Relaxed structures: F-43m GaN(111)A on P-3m1 SrMg2N2(0001)

4 cells of GaN(111)A on 3 of SrMg2N2(0001), with [1-10] along [1-100]; the film is strained by −1.9% and −1.9% in the plane and +0.9% along its normal. The learned potential PET-MAD placed the film on the substrate, for up to three pairs of terminations. DFT then relaxed up to 6 Å on each side of the interface, with the rest of the substrate held and the rest of the film rigid, and the same atoms of each slab alone.

The interface (36 Ga, 18 Mg, 54 N and 9 Sr atoms), relaxed in r2SCAN+rVV10:
117
Lattice="0 6.24 0 -5.404 -3.12 0 0 0 56" pbc="T T F"
Mg -3.603 -2.079 6.89
Mg -1.802 1.041 6.89
Mg -0.001 4.161 6.89
N -1.802 -1.041 7.474
N -3.603 2.079 7.474
N 0 2.079 7.474
Sr -5.395 -3.114 9.243
Sr -3.594 0.006 9.243
Sr -1.792 3.126 9.243
N -5.402 1.04 11.034
N -1.799 1.04 11.034
N -3.601 4.16 11.034
Mg -1.801 -1.04 11.584
Mg -3.603 2.08 11.584
Mg 0 2.08 11.584
Mg -3.603 -2.08 13.238
Mg -1.801 1.04 13.238
Mg 0 4.16 13.238
N -1.801 -1.04 13.799
N -3.603 2.08 13.799
N 0 2.08 13.799
Sr -3.603 0 15.578
Sr 0 0 15.578
Sr -1.801 3.12 15.578
N -3.603 -2.08 17.356
N -1.801 1.04 17.356
N 0 4.16 17.356
Mg -1.801 -1.04 17.918
Mg -3.603 2.08 17.918
Mg 0 2.08 17.918
Mg -1.824 1.032 19.575
Mg -5.4 1.064 19.575
Mg -3.584 4.144 19.575
N -1.801 -1.04 20.149
N 0 2.08 20.117
N -3.602 2.08 20.157
Sr -3.698 -0.087 21.913
Sr -0.027 0.128 21.915
Sr -1.677 3.081 21.913
N -1.974 0.924 23.634
N -3.415 4.066 23.634
N -0.011 4.368 23.634
Mg -3.601 2.079 23.875
Mg -1.8 5.199 23.985
Mg -5.402 -1.041 25.193
Ga -2.513 0.673 25.753
Ga -5.362 1.84 25.753
Ga -2.928 3.724 25.753
N -1.8 5.199 26.231
N -4.697 -2.691 26.292
N -4.325 0.395 26.292
N -1.78 2.294 26.292
Ga -4.558 -2.628 28.215
Ga -4.45 0.485 28.214
Ga -1.795 2.141 28.214
Ga -1.799 5.199 28.25
N -3.599 -1.091 28.896
N -0.944 0.543 28.896
N -3.601 2.079 28.905
N -0.856 3.666 28.896
Ga -3.601 -1.041 30.838
Ga -0.899 0.519 30.838
Ga -3.601 2.079 30.838
Ga -0.899 3.639 30.838
N -5.402 -1.041 31.513
N -2.7 0.519 31.513
N -5.402 2.079 31.513
N -2.7 3.639 31.513
Ga -5.402 -1.041 33.457
Ga -2.7 0.519 33.457
Ga -5.402 2.079 33.457
Ga -2.7 3.639 33.457
N -4.502 0.519 34.132
N -1.8 2.079 34.132
N -4.502 3.639 34.132
N -1.8 5.199 34.132
Ga -4.501 0.519 36.075
Ga -1.799 2.079 36.075
Ga -4.501 3.639 36.075
Ga -1.799 5.199 36.075
N -3.601 -1.041 36.751
N -0.899 0.519 36.751
N -3.601 2.079 36.751
N -0.899 3.639 36.751
Ga -3.601 -1.041 38.694
Ga -0.899 0.519 38.694
Ga -3.601 2.079 38.694
Ga -0.899 3.639 38.694
N -5.402 -1.041 39.37
N -2.7 0.519 39.37
N -5.402 2.079 39.37
N -2.7 3.639 39.37
Ga -5.402 -1.041 41.313
Ga -2.7 0.519 41.313
Ga -5.402 2.079 41.313
Ga -2.7 3.639 41.313
N -4.502 0.519 41.989
N -1.8 2.079 41.989
N -4.502 3.639 41.989
N -1.8 5.199 41.989
Ga -4.498 -2.596 43.951
Ga -1.805 -1.042 43.952
Ga -4.499 0.512 43.951
Ga -1.798 2.079 43.952
N -3.601 -1.042 44.584
N -0.896 0.512 44.577
N -3.608 2.078 44.575
N -0.896 3.644 44.582
Ga -3.605 -1.044 46.645
Ga -0.915 0.54 46.577
Ga -3.574 2.076 46.571
Ga -0.914 3.614 46.585
N -2.703 0.517 47.096
N -0.003 2.075 47.099
N -2.705 3.634 47.099
N -5.402 2.078 47.19
Ga -5.35 2.122 49.117

The strained slab of F-43m GaN(111)A alone (36 Ga and 36 N atoms), relaxed in r2SCAN+rVV10:
72
Lattice="0 6.24 0 -5.404 -3.12 0 0 0 38.4" pbc="T T F"
Ga -2.729 0.572 7.614
Ga -5.339 2.079 7.613
Ga -2.727 3.588 7.613
N -4.53 -2.546 7.914
N -4.531 0.465 7.914
N -1.736 2.08 7.915
N -1.797 5.2 7.92
Ga -4.508 -2.585 9.865
Ga -4.508 0.507 9.865
Ga -1.782 2.081 9.866
Ga -1.798 5.201 9.971
N -3.604 -1.039 10.567
N -0.895 0.525 10.567
N -3.6 2.081 10.579
N -0.895 3.637 10.567
Ga -3.6 -1.038 12.513
Ga -0.898 0.522 12.513
Ga -3.6 2.082 12.513
Ga -0.898 3.642 12.513
N -5.402 -1.038 13.189
N -2.7 0.522 13.189
N -5.402 2.082 13.189
N -2.7 3.642 13.189
Ga -5.401 -1.038 15.132
Ga -2.699 0.522 15.132
Ga -5.401 2.082 15.132
Ga -2.699 3.642 15.132
N -4.501 -2.598 15.807
N -1.799 -1.038 15.807
N -4.501 0.522 15.807
N -1.799 2.082 15.807
Ga -4.501 -2.598 17.751
Ga -1.799 -1.038 17.751
Ga -4.501 0.522 17.751
Ga -1.799 2.082 17.751
N -3.6 -1.038 18.426
N -0.898 0.522 18.426
N -3.6 2.082 18.426
N -0.898 3.642 18.426
Ga -3.6 -1.038 20.37
Ga -0.898 0.522 20.37
Ga -3.6 2.082 20.37
Ga -0.898 3.642 20.37
N -5.402 -1.038 21.045
N -2.7 0.522 21.045
N -5.402 2.082 21.045
N -2.7 3.642 21.045
Ga -5.401 -1.038 22.988
Ga -2.699 0.522 22.988
Ga -5.401 2.082 22.988
Ga -2.699 3.642 22.988
N -4.501 -2.598 23.664
N -1.799 -1.038 23.664
N -4.501 0.522 23.664
N -1.799 2.082 23.664
Ga -4.497 -2.593 25.626
Ga -1.804 -1.04 25.627
Ga -4.498 0.515 25.627
Ga -1.797 2.082 25.627
N -3.6 -1.039 26.259
N -0.895 0.515 26.253
N -3.607 2.081 26.251
N -0.895 3.647 26.258
Ga -3.573 2.079 28.247
Ga -3.604 -1.041 28.32
Ga -0.914 0.543 28.252
Ga -0.913 3.617 28.261
N -2.702 0.52 28.771
N -0.002 2.078 28.775
N -2.704 3.637 28.774
N -5.401 2.081 28.865
Ga -5.349 2.125 30.793

The interface (36 Ga, 18 Mg, 54 N and 9 Sr atoms), relaxed in r2SCAN+rVV10:
117
Lattice="0 6.24 0 -5.404 -3.12 0 0 0 56" pbc="T T F"
Mg -3.603 -2.079 6.766
Mg -1.802 1.041 6.766
Mg -0.001 4.161 6.766
N -1.802 -1.041 7.35
N -3.603 2.079 7.35
N 0 2.079 7.35
Sr -5.395 -3.114 9.119
Sr -3.594 0.006 9.119
Sr -1.792 3.126 9.119
N -5.402 1.04 10.911
N -1.799 1.04 10.911
N -3.601 4.16 10.911
Mg -1.801 -1.04 11.46
Mg -3.603 2.08 11.46
Mg 0 2.08 11.46
Mg -3.603 -2.08 13.114
Mg -1.801 1.04 13.114
Mg 0 4.16 13.114
N -1.801 -1.04 13.675
N -3.603 2.08 13.675
N 0 2.08 13.675
Sr -3.603 0 15.454
Sr 0 0 15.454
Sr -1.801 3.12 15.454
N -3.603 -2.08 17.233
N -1.801 1.04 17.233
N 0 4.16 17.233
Mg -1.801 -1.04 17.794
Mg -3.603 2.08 17.794
Mg 0 2.08 17.794
Mg -3.602 -2.074 19.464
Mg -1.797 1.038 19.464
Mg -0.003 4.158 19.464
N -1.801 -1.039 20.012
N -3.602 2.081 20.008
N 0 2.081 20.011
Sr -3.601 0.031 21.819
Sr -5.38 3.109 21.818
Sr -1.824 3.11 21.817
N -3.602 -2.04 23.517
N -1.771 1.028 23.524
N -0.028 4.148 23.526
Mg -5.403 -1.036 24.129
Mg -1.802 -1.035 24.13
Mg -3.602 2.09 24.303
N -3.598 2.115 26.325
Ga -2.78 0.704 27.457
Ga -5.23 2.114 27.456
Ga -2.785 3.531 27.456
N -1.797 -1.004 27.875
Ga -5.4 -1.002 27.967
N -4.505 -2.556 28.372
N -4.502 0.549 28.373
N -1.789 2.118 28.372
Ga -1.798 -1.002 30.091
Ga -4.496 -2.567 30.288
Ga -4.496 0.564 30.288
Ga -1.804 2.118 30.288
N -3.567 -1.002 30.895
N -0.912 0.531 30.895
N -3.599 2.118 30.932
N -0.913 3.706 30.895
Ga -3.598 -1.001 32.853
Ga -0.896 0.559 32.853
Ga -3.598 2.119 32.853
Ga -0.896 3.679 32.853
N -5.4 -1.001 33.529
N -2.698 0.559 33.529
N -5.4 2.119 33.529
N -2.698 3.679 33.529
Ga -5.4 -1.001 35.472
Ga -2.698 0.559 35.472
Ga -5.4 2.119 35.472
Ga -2.698 3.679 35.472
N -4.5 -2.561 36.148
N -1.797 -1.001 36.148
N -4.5 0.559 36.148
N -1.797 2.119 36.148
Ga -4.499 -2.561 38.091
Ga -1.797 -1.001 38.091
Ga -4.499 0.559 38.091
Ga -1.797 2.119 38.091
N -3.599 -1.001 38.767
N -0.897 0.559 38.767
N -3.599 2.119 38.767
N -0.897 3.679 38.767
Ga -3.598 -1.001 40.71
Ga -0.896 0.559 40.71
Ga -3.598 2.119 40.71
Ga -0.896 3.679 40.71
N -5.4 -1.001 41.385
N -2.698 0.559 41.385
N -5.4 2.119 41.385
N -2.698 3.679 41.385
Ga -5.4 -1.001 43.328
Ga -2.698 0.559 43.328
Ga -5.4 2.119 43.328
Ga -2.698 3.679 43.328
N -4.5 -2.561 44.004
N -1.797 -1.001 44.004
N -4.5 0.559 44.004
N -1.797 2.119 44.004
Ga -4.518 -2.562 45.95
Ga -1.787 -0.986 45.949
Ga -4.5 0.557 45.927
Ga -1.788 2.102 45.95
N -3.589 -1.017 46.614
N -0.898 0.558 46.596
N -3.59 2.133 46.614
N -0.916 3.678 46.615
Ga -3.708 -0.812 48.549
Ga -3.712 1.918 48.546
Ga -0.668 3.676 48.547
Ga -0.895 0.557 48.614
N -2.667 0.556 49.196
N -0.01 2.089 49.196
N -0.011 5.264 49.198

The strained slab of F-43m GaN(111)A alone (36 Ga and 36 N atoms), relaxed in r2SCAN+rVV10:
72
Lattice="0 6.24 0 -5.404 -3.12 0 0 0 36" pbc="T T F"
N -3.6 2.129 6.549
Ga -2.793 0.73 7.679
Ga -5.215 2.128 7.679
Ga -2.792 3.527 7.679
N -1.799 -0.991 8.12
Ga -5.401 -0.992 8.295
N -4.504 -2.545 8.619
N -4.504 0.562 8.62
N -1.791 2.128 8.62
Ga -1.799 -0.991 10.298
Ga -4.496 -2.559 10.531
Ga -4.497 0.577 10.531
Ga -1.808 2.129 10.531
N -3.564 -0.991 11.134
N -0.916 0.538 11.134
N -0.916 3.72 11.134
N -3.6 2.129 11.175
Ga -3.601 -0.99 13.088
Ga -0.899 0.57 13.088
Ga -3.601 2.13 13.088
Ga -0.899 3.69 13.088
N -5.402 -0.99 13.763
N -2.7 0.57 13.763
N -5.402 2.13 13.763
N -2.7 3.69 13.763
Ga -5.402 -0.99 15.706
Ga -2.7 0.57 15.706
Ga -5.402 2.13 15.706
Ga -2.7 3.69 15.706
N -4.502 -2.55 16.382
N -1.8 -0.99 16.382
N -4.502 0.57 16.382
N -1.8 2.13 16.382
Ga -4.501 -2.55 18.325
Ga -1.799 -0.99 18.325
Ga -4.501 0.57 18.325
Ga -1.799 2.13 18.325
N -3.601 -0.99 19.001
N -0.899 0.57 19.001
N -3.601 2.13 19.001
N -0.899 3.69 19.001
Ga -3.601 -0.99 20.944
Ga -0.899 0.57 20.944
Ga -3.601 2.13 20.944
Ga -0.899 3.69 20.944
N -5.402 -0.99 21.62
N -2.7 0.57 21.62
N -5.402 2.13 21.62
N -2.7 3.69 21.62
Ga -5.402 -0.99 23.563
Ga -2.7 0.57 23.563
Ga -5.402 2.13 23.563
Ga -2.7 3.69 23.563
N -4.502 -2.55 24.239
N -1.8 -0.99 24.239
N -4.502 0.57 24.239
N -1.8 2.13 24.239
Ga -4.52 -2.55 26.184
Ga -1.79 -0.974 26.184
Ga -4.502 0.569 26.162
Ga -1.79 2.113 26.184
N -3.591 -1.006 26.848
N -0.9 0.569 26.83
N -3.592 2.145 26.849
N -0.918 3.69 26.849
Ga -3.711 -0.8 28.784
Ga -0.898 0.569 28.848
Ga -3.715 1.93 28.781
Ga -0.67 3.688 28.782
N -2.669 0.568 29.431
N -0.012 2.101 29.43
N -0.013 5.275 29.433
